Relaxed point defects in Ta4Nb2C5 (C2/m)

Each is one defect in a periodic cell, named by the atoms that it adds and removes. Nearby atoms may have rearranged, and its site needn't be the most stable one. Unless it was free, the lattice is the bulk crystal's, which may come from another functional.

One interstitial S atom (C30Nb12STa24), relaxed in r2SCAN with the lattice free:
67
Lattice="0 9.4956 0 6.4067 -4.7478 5.184 3.6527 0 -10.3276" pbc="T T T"
C 3.682 3.186 -10.267
C 3.682 6.293 -10.267
Nb 4.642 4.739 -9.085
Ta 4.521 1.637 -9.045
Ta 4.521 7.841 -9.045
C 2.747 1.587 -7.745
C 5.487 3.137 -7.717
C 5.487 6.342 -7.717
C 2.747 7.892 -7.745
Ta 6.448 -1.646 -6.414
Nb 3.589 -0.008 -6.406
Ta 6.448 1.629 -6.414
Ta 3.691 3.078 -6.424
Ta 3.691 6.401 -6.424
Nb 6.208 4.739 -6.292
C 1.888 -0.008 -5.215
C 7.32 -3.138 -5.141
C 7.335 -0.008 -5.125
C 4.574 1.599 -5.149
C 7.32 3.121 -5.141
C 4.504 4.739 -5.107
C 4.574 7.88 -5.149
Nb 5.567 -0.008 -3.916
Ta 2.701 1.653 -3.898
Ta 5.425 3.077 -3.866
Nb 2.803 4.739 -3.916
Nb 8.324 4.739 -3.906
Ta 5.425 6.402 -3.866
Ta 2.701 7.826 -3.898
Ta 8.182 -1.656 -3.85
Ta 8.182 1.639 -3.85
C 6.399 -1.599 -2.569
C 6.399 1.583 -2.569
C 3.645 3.144 -2.577
C 3.645 6.335 -2.577
Ta 7.374 -3.093 -1.272
Ta 4.616 -1.656 -1.288
Ta 4.616 1.639 -1.288
Ta 1.871 3.094 -1.277
Ta 7.374 3.077 -1.272
Ta 1.871 6.385 -1.277
Nb 1.75 -0.008 -1.237
Nb 7.231 -0.008 -1.222
Nb 4.475 4.739 -1.232
C 2.71 1.545 -0.055
C 2.71 7.933 -0.055
C 5.479 -3.138 0.003
C 8.225 -1.616 0.011
C 5.464 -0.008 -0.013
C 8.225 1.599 0.011
C 5.479 3.121 0.003
C 2.759 4.739 0.024
Nb 3.714 -0.008 1.223
Ta 3.546 2.969 1.228
Nb 6.591 4.739 1.154
Ta 3.546 6.51 1.228
Ta 6.351 -1.646 1.276
Ta 6.351 1.629 1.276
C 7.312 -3.154 2.579
C 4.573 -1.588 2.595
C 4.573 1.571 2.595
C 7.312 3.137 2.579
S 4.573 4.739 2.595
Ta 5.6 -2.986 3.962
Nb 5.432 -0.008 3.966
Ta 5.6 2.969 3.962
C 6.387 4.739 5.165
